Relaxed surfaces of TaVGeC (P63mc)

Miller indices refer to the conventional cell with roughly a = 3.1 Å, c = 12.2 Å. A slab's termination, or an adsorbate's site, needn't be the most stable one. Unless it was free, the lattice is the bulk crystal's, which may come from another functional.

A (10-10) slab (8 C, 8 Ge, 8 Ta and 8 V atoms), relaxed in RPBE:
32
Lattice="3.1506 0 0 0 12.4926 0 0 0 26.7235" pbc="T T F"
Ge 1.575 9.539 7.495
Ta 0 7.526 8.547
V 0 11.357 8.571
C 1.575 0.019 9.182
C 1.575 6.254 9.234
Ta 0 1.138 10.169
V 0 5.349 10.249
Ge 0 9.549 10.24
Ge 1.575 3.305 10.804
V 1.575 11.419 11.124
Ta 1.575 7.491 11.168
C 0 -0.001 11.985
C 0 6.26 12.062
Ta 1.575 1.251 12.864
V 1.575 5.218 12.956
Ge 1.575 9.566 12.973
Ge 0 3.32 13.751
V 0 11.464 13.768
Ta 0 7.498 13.859
C 1.575 0.013 14.662
C 1.575 6.245 14.738
Ta 0 1.245 15.556
V 0 5.173 15.6
Ge 0 9.551 15.92
Ge 1.575 3.303 16.483
V 1.575 11.595 16.474
Ta 1.575 7.384 16.554
C 0 0.008 17.489
C 0 6.265 17.541
Ta 1.575 1.28 18.177
V 1.575 5.111 18.153
Ge 0 3.293 19.229

A (10-10) slab with H added as an adsorbate (16 C, 16 Ge, 1 H, 16 Ta and 16 V atoms), relaxed in RPBE with the first 32 atoms held:
65
Lattice="6.3012 0 0 0 12.4926 0 0 0 26.7235" pbc="T T F"
Ge 1.575 9.539 6.245
Ge 4.726 9.539 6.245
Ta 0 7.526 7.297
Ta 3.151 7.526 7.297
V 0 11.357 7.321
V 3.151 11.357 7.321
C 1.575 0.019 7.932
C 4.726 0.019 7.932
C 1.575 6.254 7.984
C 4.726 6.254 7.984
Ta 0 1.138 8.919
Ta 3.151 1.138 8.919
V 0 5.349 8.999
V 3.151 5.349 8.999
Ge 0 9.549 8.99
Ge 3.151 9.549 8.99
Ge 1.575 3.305 9.554
Ge 4.726 3.305 9.554
Ta 1.575 7.491 9.918
Ta 4.726 7.491 9.918
V 1.575 11.419 9.874
V 4.726 11.419 9.874
C 0 -0.001 10.735
C 3.151 -0.001 10.735
C 0 6.26 10.812
C 3.151 6.26 10.812
Ta 1.575 1.251 11.614
Ta 4.726 1.251 11.614
V 1.575 5.218 11.706
V 4.726 5.218 11.706
Ge 1.575 9.566 11.723
Ge 4.726 9.566 11.723
Ge 0.001 3.32 12.516
Ge 3.15 3.32 12.516
V 3.153 11.465 12.519
V 6.299 11.465 12.52
Ta 3.151 7.498 12.605
Ta 6.3 7.498 12.605
C 1.575 0.011 13.414
C 4.726 0.023 13.405
C 4.726 6.248 13.488
C 1.575 6.254 13.487
Ta 0.002 1.24 14.314
Ta 3.149 1.24 14.314
V 0.001 5.19 14.359
V 3.149 5.19 14.36
Ge 3.156 9.558 14.626
Ge 6.296 9.558 14.626
Ge 4.726 3.298 15.236
V 1.575 11.576 15.214
V 4.726 11.584 15.203
Ge 1.575 3.26 15.299
Ta 1.575 7.414 15.291
Ta 4.726 7.408 15.292
C 3.155 12.464 16.225
C 6.297 12.464 16.225
C 3.154 6.3 16.28
C 6.297 6.3 16.28
Ta 4.726 1.259 16.905
V 4.726 5.128 16.874
V 1.575 5.16 16.873
Ta 1.575 1.119 17.09
Ge 0.029 3.293 17.909
Ge 3.121 3.293 17.909
H 1.576 0.303 18.701

A (10-10) slab with H added as an adsorbate (16 C, 16 Ge, 1 H, 16 Ta and 16 V atoms), relaxed in RPBE with the first 32 atoms held:
65
Lattice="6.3012 0 0 0 12.4926 0 0 0 26.7235" pbc="T T F"
Ge 1.575 9.539 6.245
Ge 4.726 9.539 6.245
Ta 0 7.526 7.297
Ta 3.151 7.526 7.297
V 0 11.357 7.321
V 3.151 11.357 7.321
C 1.575 0.019 7.932
C 4.726 0.019 7.932
C 1.575 6.254 7.984
C 4.726 6.254 7.984
Ta 0 1.138 8.919
Ta 3.151 1.138 8.919
V 0 5.349 8.999
V 3.151 5.349 8.999
Ge 0 9.549 8.99
Ge 3.151 9.549 8.99
Ge 1.575 3.305 9.554
Ge 4.726 3.305 9.554
Ta 1.575 7.491 9.918
Ta 4.726 7.491 9.918
V 1.575 11.419 9.874
V 4.726 11.419 9.874
C 0 -0.001 10.735
C 3.151 -0.001 10.735
C 0 6.26 10.812
C 3.151 6.26 10.812
Ta 1.575 1.251 11.614
Ta 4.726 1.251 11.614
V 1.575 5.218 11.706
V 4.726 5.218 11.706
Ge 1.575 9.566 11.723
Ge 4.726 9.566 11.723
Ge 0 3.321 12.487
Ge 3.151 3.321 12.49
V 0 11.455 12.514
V 3.151 11.454 12.519
Ta 0 7.508 12.61
Ta 3.151 7.509 12.611
C 1.568 -0.001 13.409
C 4.733 -0.001 13.409
C 1.569 6.258 13.483
C 4.732 6.258 13.483
Ta 0 1.245 14.289
Ta 3.151 1.223 14.285
V 0 5.172 14.332
V 3.151 5.194 14.322
Ge 0 9.55 14.699
Ge 3.151 9.549 14.692
Ge 1.593 3.3 15.178
Ge 4.708 3.3 15.178
V 1.577 11.614 15.249
V 4.725 11.614 15.249
Ta 1.576 7.367 15.321
Ta 4.725 7.367 15.321
C 0 0.06 16.234
C 3.151 0.045 16.264
C 0 6.216 16.274
C 3.151 6.236 16.303
Ta 1.577 1.353 16.903
Ta 4.724 1.353 16.903
V 1.584 5.05 16.868
V 4.717 5.05 16.868
Ge 3.151 3.302 18.004
Ge 0 3.284 18.3
H 0 3.341 19.866

A (10-10) slab with N added as an adsorbate (16 C, 16 Ge, 1 N, 16 Ta and 16 V atoms), relaxed in RPBE with the first 32 atoms held:
65
Lattice="6.3012 0 0 0 12.4926 0 0 0 26.7235" pbc="T T F"
Ge 1.575 9.539 6.245
Ge 4.726 9.539 6.245
Ta 0 7.526 7.297
Ta 3.151 7.526 7.297
V 0 11.357 7.321
V 3.151 11.357 7.321
C 1.575 0.019 7.932
C 4.726 0.019 7.932
C 1.575 6.254 7.984
C 4.726 6.254 7.984
Ta 0 1.138 8.919
Ta 3.151 1.138 8.919
V 0 5.349 8.999
V 3.151 5.349 8.999
Ge 0 9.549 8.99
Ge 3.151 9.549 8.99
Ge 1.575 3.305 9.554
Ge 4.726 3.305 9.554
Ta 1.575 7.491 9.918
Ta 4.726 7.491 9.918
V 1.575 11.419 9.874
V 4.726 11.419 9.874
C 0 -0.001 10.735
C 3.151 -0.001 10.735
C 0 6.26 10.812
C 3.151 6.26 10.812
Ta 1.575 1.251 11.614
Ta 4.726 1.251 11.614
V 1.575 5.218 11.706
V 4.726 5.218 11.706
Ge 1.575 9.566 11.723
Ge 4.726 9.566 11.723
Ge 0 3.324 12.492
Ge 3.151 3.321 12.508
V 0 11.466 12.516
V 3.151 11.463 12.528
Ta 0 7.496 12.608
Ta 3.151 7.495 12.61
C 1.57 0.022 13.412
C 4.732 0.022 13.412
C 1.574 6.242 13.49
C 4.727 6.242 13.49
Ta 3.151 1.247 14.303
Ta 0 1.263 14.309
V 3.151 5.176 14.349
V 0 5.167 14.354
Ge 3.151 9.549 14.638
Ge 0 9.555 14.642
V 1.595 11.586 15.212
V 4.706 11.586 15.212
Ge 1.574 3.285 15.276
Ge 4.728 3.285 15.275
Ta 1.572 7.396 15.295
Ta 4.729 7.396 15.295
C 0 12.469 16.129
C 0 6.266 16.273
C 3.151 6.289 16.291
C 3.151 12.477 16.268
V 1.589 5.129 16.899
V 4.713 5.129 16.899
Ta 1.509 1.258 16.981
Ta 4.792 1.258 16.981
Ge 3.151 3.335 17.925
Ge 0 3.572 18.315
N 0 1.691 18.354

A (10-10) slab with N added as an adsorbate (16 C, 16 Ge, 1 N, 16 Ta and 16 V atoms), relaxed in RPBE with the first 32 atoms held:
65
Lattice="6.3012 0 0 0 12.4926 0 0 0 26.7235" pbc="T T F"
Ge 1.575 9.539 6.245
Ge 4.726 9.539 6.245
Ta 0 7.526 7.297
Ta 3.151 7.526 7.297
V 0 11.357 7.321
V 3.151 11.357 7.321
C 1.575 0.019 7.932
C 4.726 0.019 7.932
C 1.575 6.254 7.984
C 4.726 6.254 7.984
Ta 0 1.138 8.919
Ta 3.151 1.138 8.919
V 0 5.349 8.999
V 3.151 5.349 8.999
Ge 0 9.549 8.99
Ge 3.151 9.549 8.99
Ge 1.575 3.305 9.554
Ge 4.726 3.305 9.554
Ta 1.575 7.491 9.918
Ta 4.726 7.491 9.918
V 1.575 11.419 9.874
V 4.726 11.419 9.874
C 0 -0.001 10.735
C 3.151 -0.001 10.735
C 0 6.26 10.812
C 3.151 6.26 10.812
Ta 1.575 1.251 11.614
Ta 4.726 1.251 11.614
V 1.575 5.218 11.706
V 4.726 5.218 11.706
Ge 1.575 9.566 11.723
Ge 4.726 9.566 11.723
Ge 0.003 3.321 12.507
Ge 3.147 3.321 12.506
V 0.005 11.469 12.539
V 3.146 11.469 12.539
Ta 0.007 7.492 12.617
Ta 3.144 7.492 12.617
C 1.576 0.017 13.431
C 4.726 0.034 13.41
C 1.575 6.249 13.502
C 4.726 6.232 13.477
Ta 0.008 1.244 14.317
Ta 3.143 1.245 14.317
V 0.014 5.193 14.361
V 3.137 5.193 14.361
Ge 3.275 9.572 14.527
Ge 6.177 9.572 14.527
Ge 4.726 3.311 15.242
V 4.726 11.628 15.219
Ge 1.575 3.311 15.272
Ta 4.726 7.355 15.287
Ta 1.576 7.485 15.336
V 1.576 11.536 15.289
N 1.576 9.567 15.655
C 0.017 6.3 16.302
C 3.135 6.3 16.302
C 0.01 12.488 16.253
C 3.141 12.488 16.253
Ta 1.576 1.262 16.947
Ta 4.726 1.276 16.925
V 4.726 5.133 16.9
V 1.576 5.16 16.909
Ge 0.008 3.306 17.959
Ge 3.143 3.306 17.959

A (10-10) slab (16 C, 16 Ge, 16 Ta and 16 V atoms), relaxed in RPBE with the first 32 atoms held:
64
Lattice="6.3012 0 0 0 12.4926 0 0 0 26.7235" pbc="T T F"
Ge 1.575 9.539 6.245
Ge 4.726 9.539 6.245
Ta 0 7.526 7.297
Ta 3.151 7.526 7.297
V 0 11.357 7.321
V 3.151 11.357 7.321
C 1.575 0.019 7.932
C 4.726 0.019 7.932
C 1.575 6.254 7.984
C 4.726 6.254 7.984
Ta 0 1.138 8.919
Ta 3.151 1.138 8.919
V 0 5.349 8.999
V 3.151 5.349 8.999
Ge 0 9.549 8.99
Ge 3.151 9.549 8.99
Ge 1.575 3.305 9.554
Ge 4.726 3.305 9.554
Ta 1.575 7.491 9.918
Ta 4.726 7.491 9.918
V 1.575 11.419 9.874
V 4.726 11.419 9.874
C 0 -0.001 10.735
C 3.151 -0.001 10.735
C 0 6.26 10.812
C 3.151 6.26 10.812
Ta 1.575 1.251 11.614
Ta 4.726 1.251 11.614
V 1.575 5.218 11.706
V 4.726 5.218 11.706
Ge 1.575 9.566 11.723
Ge 4.726 9.566 11.723
Ge 0 3.32 12.499
Ge 3.151 3.32 12.5
V 0 11.46 12.52
V 3.151 11.46 12.519
Ta 0 7.498 12.61
Ta 3.151 7.498 12.61
C 1.575 0.011 13.411
C 4.726 0.011 13.411
C 1.576 6.245 13.49
C 4.726 6.245 13.49
Ta 0 1.241 14.305
Ta 3.151 1.241 14.304
V 0 5.175 14.35
V 3.151 5.176 14.352
Ge 0 9.55 14.658
Ge 3.151 9.549 14.659
Ge 1.575 3.301 15.231
Ge 4.726 3.301 15.231
V 1.575 11.594 15.224
V 4.726 11.594 15.224
Ta 1.575 7.383 15.306
Ta 4.726 7.383 15.306
C 0 0.003 16.239
C 3.151 0.006 16.237
C 0 6.267 16.294
C 3.151 6.263 16.292
Ta 1.574 1.279 16.924
Ta 4.727 1.279 16.924
V 1.575 5.109 16.902
V 4.727 5.109 16.903
Ge 0 3.291 17.973
Ge 3.151 3.292 17.969

A (0001) slab (2 C, 2 Ge, 2 Ta and 2 V atoms), relaxed in RPBE with the first 4 atoms held:
8
Lattice="3.1506 0 0 -1.5753 2.7285 0 0 0 25.4821" pbc="T T F"
V 0 1.819 6.244
C 0 0 7.158
Ta 1.575 0.91 8.429
Ge 0 1.819 10.536
V 1.575 0.91 12.423
C 0 0 13.464
Ta 0 1.819 14.669
Ge 1.575 0.91 16.984

A (0001) slab with H added as an adsorbate (8 C, 8 Ge, 1 H, 8 Ta and 8 V atoms), relaxed in RPBE with the first 16 atoms held:
33
Lattice="6.3012 0 0 -3.1506 5.457 0 0 0 25.4821" pbc="T T F"
Ge 1.575 0.91 5.994
Ge 4.726 0.91 5.994
Ge 0 3.638 5.994
Ge 3.151 3.638 5.994
Ta 0 1.819 8.31
Ta 3.151 1.819 8.31
Ta -1.575 4.548 8.31
Ta 1.575 4.548 8.31
C 0 0 9.525
C 3.151 0 9.525
C -1.575 2.729 9.525
C 1.575 2.729 9.525
V 1.575 0.91 10.536
V 4.726 0.91 10.536
V 0 3.638 10.536
V 3.151 3.638 10.536
Ge -0.013 1.826 12.434
Ge 3.163 1.826 12.434
Ge -1.575 4.533 12.434
Ge 1.575 4.547 12.45
Ta 1.575 0.909 14.494
Ta 4.726 0.929 14.563
Ta -0.017 3.628 14.563
Ta 3.167 3.628 14.563
C 1.575 2.738 15.784
C 0.008 5.452 15.784
C 3.141 5.452 15.784
C 4.725 2.728 15.881
V 0.079 1.773 16.738
V 3.07 1.773 16.738
V 1.575 4.547 16.726
V -1.576 4.639 16.738
H 1.575 0.909 17.768

A (0001) slab with H added as an adsorbate (8 C, 8 Ge, 1 H, 8 Ta and 8 V atoms), relaxed in RPBE with the first 16 atoms held:
33
Lattice="6.3012 0 0 -3.1506 5.457 0 0 0 25.4821" pbc="T T F"
Ge 1.575 0.91 5.994
Ge 4.726 0.91 5.994
Ge 0 3.638 5.994
Ge 3.151 3.638 5.994
Ta 0 1.819 8.31
Ta 3.151 1.819 8.31
Ta -1.575 4.548 8.31
Ta 1.575 4.548 8.31
C 0 0 9.525
C 3.151 0 9.525
C -1.575 2.729 9.525
C 1.575 2.729 9.525
V 1.575 0.91 10.536
V 4.726 0.91 10.536
V 0 3.638 10.536
V 3.151 3.638 10.536
Ge 0 1.84 12.442
Ge 3.151 1.819 12.42
Ge -1.557 4.537 12.442
Ge 1.557 4.537 12.442
Ta 1.602 0.925 14.526
Ta 4.699 0.925 14.526
Ta 3.151 3.607 14.526
Ta 0 3.638 14.613
C 0 0 15.641
C -1.559 2.738 15.869
C 1.559 2.738 15.869
C 0 5.439 15.869
V 0 1.67 16.747
V 3.151 1.819 16.725
V -1.704 4.622 16.747
V 1.704 4.622 16.747
H 0 0 17.92

A (0001) slab with N added as an adsorbate (8 C, 8 Ge, 1 N, 8 Ta and 8 V atoms), relaxed in RPBE with the first 16 atoms held:
33
Lattice="6.3012 0 0 -3.1506 5.457 0 0 0 25.4821" pbc="T T F"
Ge 1.575 0.91 5.994
Ge 4.726 0.91 5.994
Ge 0 3.638 5.994
Ge 3.151 3.638 5.994
Ta 0 1.819 8.31
Ta 3.151 1.819 8.31
Ta -1.575 4.548 8.31
Ta 1.575 4.548 8.31
C 0 0 9.525
C 3.151 0 9.525
C -1.575 2.729 9.525
C 1.575 2.729 9.525
V 1.575 0.91 10.536
V 4.726 0.91 10.536
V 0 3.638 10.536
V 3.151 3.638 10.536
Ge -0.012 1.826 12.436
Ge 3.163 1.826 12.436
Ge -1.575 4.533 12.436
Ge 1.575 4.547 12.465
Ta 1.575 0.91 14.485
Ta 4.726 0.935 14.574
Ta -0.022 3.625 14.574
Ta 3.172 3.625 14.574
C 1.575 2.737 15.762
C 0.007 5.453 15.762
C 3.143 5.453 15.762
C 4.725 2.728 15.897
V 1.575 4.548 16.673
V 0.189 1.709 16.808
V 2.96 1.709 16.81
V -1.576 4.766 16.808
N 1.576 0.91 17.873

A (0001) slab with N added as an adsorbate (8 C, 8 Ge, 1 N, 8 Ta and 8 V atoms), relaxed in RPBE with the first 16 atoms held:
33
Lattice="6.3012 0 0 -3.1506 5.457 0 0 0 25.4821" pbc="T T F"
Ge 1.575 0.91 5.994
Ge 4.726 0.91 5.994
Ge 0 3.638 5.994
Ge 3.151 3.638 5.994
Ta 0 1.819 8.31
Ta 3.151 1.819 8.31
Ta -1.575 4.548 8.31
Ta 1.575 4.548 8.31
C 0 0 9.525
C 3.151 0 9.525
C -1.575 2.729 9.525
C 1.575 2.729 9.525
V 1.575 0.91 10.536
V 4.726 0.91 10.536
V 0 3.638 10.536
V 3.151 3.638 10.536
Ge 3.151 1.819 12.416
Ge 0 1.846 12.454
Ge -1.552 4.534 12.454
Ge 1.552 4.534 12.454
Ta 1.614 0.932 14.517
Ta 4.687 0.932 14.517
Ta 3.151 3.593 14.517
Ta 0 3.638 14.691
C 0 0 15.528
C -1.572 2.731 15.921
C 1.572 2.731 15.921
C 0 5.453 15.921
V 3.151 1.819 16.722
V 0 1.589 16.786
V -1.775 4.663 16.786
V 1.775 4.663 16.786
N 0 0 17.904
